Relaxed crystal structures

CuP2O6 (C2/c), relaxed in r2SCAN:
{"group": "C2/c", "cell": {"a": 9.338, "b": 4.339, "c": 11.064, "beta": 99.6}, "sites": [["Cu", "4a", 0, 0, 0], ["P", "8f", 0.2528, 0.4421, 0.1614], ["O", "8f", 0.132, 0.3135, 0.072], ["O", "8f", 0.3778, 0.5941, 0.1174], ["O", "8f", 0.3197, 0.1943, 0.2619]]}

CuP2O6 (C2/c), relaxed in r2SCAN:
{"group": "C2/c", "cell": {"a": 4.337, "b": 9.443, "c": 11.416, "beta": 105.38}, "sites": [["Cu", "4a", 0, 0, 0], ["P", "8f", 0.6807, 0.224, 0.161], ["O", "8f", 0.7461, 0.1105, 0.0813], ["O", "8f", 0.4821, 0.3486, 0.1072], ["O", "4e", 0, 0.2845, 0.25], ["O", "4e", 0, 0.6481, 0.25]]}

Cu2PO4 (C2/c), relaxed in r2SCAN:
{"group": "C2/c", "cell": {"a": 5.886, "b": 8.048, "c": 7.605, "beta": 114.44}, "sites": [["Cu", "4a", 0, 0, 0], ["Cu", "4e", 0, 0.7035, 0.25], ["P", "4e", 0, 0.3132, 0.25], ["O", "8f", 0.8263, 0.4201, 0.0834], ["O", "8f", 0.1538, 0.1992, 0.173]]}

CuP2O6 (I-42d), relaxed in r2SCAN:
{"group": "I-42d", "cell": {"a": 10.755, "c": 4.231}, "sites": [["Cu", "4a", 0, 0, 0], ["P", "8d", 0.1594, 0.25, 0.125], ["O", "8d", 0.6846, 0.25, 0.125], ["O", "16e", 0.0908, 0.1507, 0.9539]]}

Cu2P2O7 (Imm2), relaxed in r2SCAN:
{"group": "Imm2", "cell": {"a": 7.457, "b": 7.955, "c": 5.108}, "sites": [["Cu", "4d", 0, 0.3111, 0.776], ["P", "4c", 0.1846, 0, 0.0054], ["O", "2a", 0, 0, 0.1706], ["O", "4c", 0.3353, 0, 0.2126], ["O", "8e", 0.191, 0.1602, 0.8466]]}

CuP2O6 (C2/c), relaxed in PBEsol:
{"group": "C2/c", "cell": {"a": 9.311, "b": 4.384, "c": 11.103, "beta": 99.02}, "sites": [["Cu", "4a", 0, 0, 0], ["P", "8f", 0.2524, 0.4296, 0.1615], ["O", "8f", 0.1302, 0.3116, 0.0706], ["O", "8f", 0.379, 0.5857, 0.1189], ["O", "8f", 0.3196, 0.1748, 0.2579]]}

Cu2P2O7 (C2/m), relaxed in r2SCAN:
{"group": "C2/m", "cell": {"a": 11.573, "b": 6.854, "c": 4.231, "beta": 102.42}, "sites": [["Cu", "4e", 0.25, 0.25, 0], ["P", "4i", 0.1282, 0, 0.4307], ["O", "2c", 0, 0, 0.5], ["O", "4i", 0.2146, 0, 0.7686], ["O", "8j", 0.1399, 0.1889, 0.2573]]}

Cu2P2O7 (C2/m), relaxed in PBEsol:
{"group": "C2/m", "cell": {"a": 6.959, "b": 6.961, "c": 6.524, "beta": 99.62}, "sites": [["Cu", "4e", 0.25, 0.25, 0], ["P", "4i", 0.0388, 0, 0.2692], ["O", "2c", 0, 0, 0.5], ["O", "4i", 0.1673, 0, 0.8747], ["O", "8j", 0.1427, 0.1881, 0.2403]]}

CuP2O6 (I4122), relaxed in PBEsol:
{"group": "I4_122", "cell": {"a": 9.919, "c": 9.895}, "sites": [["Cu", "4a", 0, 0, 0], ["P", "8f", 0.1435, 0.25, 0.125], ["O", "8d", 0.2467, 0.2467, 0], ["O", "16g", 0.0672, 0.1195, 0.1349]]}

Cu2O(PO4) (C2/c), relaxed in r2SCAN:
{"group": "C2/c", "cell": {"a": 8.201, "b": 7.092, "c": 7.427, "beta": 128.21}, "sites": [["Cu", "4b", 0, 0.5, 0], ["Cu", "4c", 0.25, 0.25, 0], ["P", "4e", 0, 0.1214, 0.25], ["O", "4e", 0, 0.6283, 0.25], ["O", "8f", 0.1893, 0.986, 0.3613], ["O", "8f", 0.0039, 0.2387, 0.0818]]}
